Relaxed structures: P63/mmc Hf(10-11) on P63/mmc Be(10-10)

4 cells of Hf(10-11) on 9 of Be(10-10), with [1-10-1] along [1-21-6]; the film is strained by +0.5% and −0.8% in the plane and +0.1% along its normal. The learned potential PET-MAD placed the film on the substrate, for up to three pairs of terminations. DFT then relaxed up to 6 Å on each side of the interface, with the rest of the substrate held and the rest of the film rigid, and the same atoms of each slab alone.

The interface (Be108Hf40), relaxed in r2SCAN+rVV10:
148
Lattice="2.2614 7.1484 0 -9.0456 3.5742 0 0 0 35.84" pbc="T T F"
Be -5.66 2.684 6.85
Be -3.398 2.684 6.85
Be -1.137 2.684 6.85
Be -7.921 6.258 6.85
Be -5.66 6.258 6.85
Be -3.398 6.258 6.85
Be -1.137 6.258 6.85
Be 1.124 6.258 6.85
Be -5.66 9.833 6.85
Be -2.265 0.896 7.396
Be -0.004 0.896 7.396
Be -6.788 4.471 7.396
Be -4.527 4.471 7.396
Be -2.265 4.471 7.396
Be -0.004 4.471 7.396
Be -6.788 8.045 7.396
Be -4.527 8.045 7.396
Be -2.265 8.045 7.396
Be -6.786 2.681 8.753
Be -4.525 2.681 8.753
Be -2.263 2.681 8.753
Be -0.002 2.681 8.753
Be -6.786 6.255 8.753
Be -4.525 6.255 8.753
Be -2.263 6.255 8.753
Be -0.002 6.255 8.753
Be -6.786 9.829 8.753
Be -1.13 0.894 9.349
Be -7.914 4.468 9.349
Be -5.653 4.468 9.349
Be -3.391 4.468 9.349
Be -1.13 4.468 9.349
Be 1.132 4.468 9.349
Be -5.653 8.042 9.349
Be -3.391 8.042 9.349
Be -1.13 8.042 9.349
Be -5.654 2.681 10.681
Be -3.392 2.681 10.681
Be -1.131 2.681 10.681
Be -7.915 6.255 10.681
Be -5.654 6.255 10.681
Be -3.392 6.255 10.681
Be -1.131 6.255 10.681
Be 1.13 6.255 10.681
Be -5.654 9.829 10.681
Be -2.261 0.894 11.297
Be 0 0.894 11.297
Be -6.784 4.468 11.297
Be -4.523 4.468 11.297
Be -2.261 4.468 11.297
Be 0 4.468 11.297
Be -6.784 8.042 11.297
Be -4.523 8.042 11.297
Be -2.261 8.042 11.297
Be -6.784 2.681 12.603
Be -4.523 2.681 12.603
Be -2.261 2.681 12.603
Be 0 2.681 12.603
Be -6.784 6.255 12.603
Be -4.523 6.255 12.603
Be -2.261 6.255 12.603
Be 0 6.255 12.603
Be -6.784 9.829 12.603
Be -7.923 4.468 13.227
Be -5.644 4.47 13.24
Be -5.659 8.038 13.246
Be -1.141 0.872 13.276
Be -3.39 4.485 13.251
Be -1.133 4.48 13.256
Be 1.128 4.466 13.261
Be -3.381 8.047 13.261
Be -1.118 8.03 13.29
Be -3.405 2.697 14.489
Be -1.116 2.66 14.523
Be -5.633 6.26 14.543
Be -5.686 9.832 14.51
Be -5.651 2.684 14.63
Be -7.905 6.229 14.581
Be 1.101 6.233 14.626
Be -3.362 6.283 14.604
Be -1.127 6.255 14.637
Be -6.779 4.48 15.14
Be -0.018 0.843 15.202
Be 0.013 4.426 15.177
Be -4.494 4.497 15.199
Be -2.291 4.453 15.198
Be -6.751 8.023 15.209
Be -4.56 8.062 15.172
Be -2.226 8.071 15.232
Be -2.263 0.922 15.368
Be -0.113 2.565 16.399
Be -4.308 2.754 16.437
Be -4.682 9.889 16.38
Be -6.699 6.227 16.494
Be -2.265 6.254 16.645
Be -4.511 6.322 16.675
Be -6.815 9.743 16.671
Be -0.015 6.204 16.866
Be -1.028 4.322 16.993
Be -3.441 8.372 16.992
Be 1.099 4.246 17.084
Be -5.668 4.348 17.113
Be -7.867 4.552 17.081
Be -3.392 4.528 17.191
Be -1.042 0.777 17.323
Be -5.639 8.046 17.333
Be -1.325 8.076 17.336
Be -2.22 2.63 17.533
Hf 0.006 2.418 19.03
Hf -7.293 3.006 19.006
Hf -4.295 3.063 19.183
Hf -1.711 5.024 19.221
Hf -6.036 5.926 19.181
Hf -3.372 7.408 19.214
Hf 1.36 5.249 19.409
Hf -0.214 7.786 19.645
Hf -0.15 0.238 21.52
Hf -1.976 2.95 21.526
Hf -3.663 5.541 21.514
Hf -5.329 8.227 21.482
Hf -6.178 3.894 21.816
Hf -7.887 6.612 21.841
Hf -0.549 5.693 21.899
Hf -2.277 8.359 21.892
Hf -3.881 3.54 23.905
Hf -5.578 6.221 23.905
Hf 0.076 8.008 23.905
Hf -7.274 8.902 23.905
Hf -0.804 3.634 24.301
Hf -8.154 4.528 24.301
Hf -2.5 6.315 24.301
Hf -4.196 8.996 24.301
Hf -5.818 4.17 26.325
Hf -0.165 5.957 26.325
Hf -7.514 6.851 26.325
Hf -1.861 8.638 26.325
Hf -1.047 1.572 26.794
Hf -2.743 4.253 26.794
Hf -4.439 6.933 26.794
Hf -6.135 9.614 26.794
Hf -0.338 3.951 28.685
Hf -7.687 4.844 28.685
Hf -2.034 6.631 28.685
Hf -3.73 9.312 28.685
Hf -2.962 2.214 29.045
Hf -4.658 4.895 29.045
Hf 0.995 6.682 29.045
Hf -6.354 7.575 29.045

The strained slab of P63/mmc Hf(10-11) alone (Hf40), relaxed in r2SCAN+rVV10:
40
Lattice="2.2614 7.1484 0 -9.0456 3.5742 0 0 0 23.04" pbc="T T F"
Hf 0.042 2.272 6.562
Hf -7.308 3.165 6.562
Hf -1.654 4.953 6.562
Hf -3.35 7.633 6.562
Hf -4.275 3.211 6.959
Hf 1.378 4.998 6.959
Hf -5.971 5.891 6.959
Hf -0.318 7.679 6.959
Hf -0.193 0.245 8.872
Hf -1.889 2.925 8.872
Hf -3.585 5.606 8.872
Hf -5.281 8.287 8.872
Hf -6.168 3.894 9.281
Hf -0.514 5.681 9.281
Hf -7.864 6.575 9.281
Hf -2.21 8.362 9.281
Hf -3.881 3.511 11.319
Hf -5.577 6.191 11.319
Hf 0.077 7.978 11.319
Hf -7.273 8.872 11.319
Hf -0.804 3.605 11.715
Hf -8.153 4.498 11.715
Hf -2.5 6.286 11.715
Hf -4.196 8.966 11.715
Hf -5.818 4.141 13.739
Hf -0.164 5.928 13.739
Hf -7.514 6.821 13.739
Hf -1.86 8.608 13.739
Hf -1.046 1.542 14.208
Hf -2.742 4.223 14.208
Hf -4.438 6.904 14.208
Hf -6.134 9.584 14.208
Hf -0.337 3.921 16.099
Hf -7.687 4.815 16.099
Hf -2.033 6.602 16.099
Hf -3.729 9.282 16.099
Hf -2.962 2.185 16.459
Hf -4.658 4.865 16.459
Hf 0.996 6.652 16.459
Hf -6.354 7.546 16.459
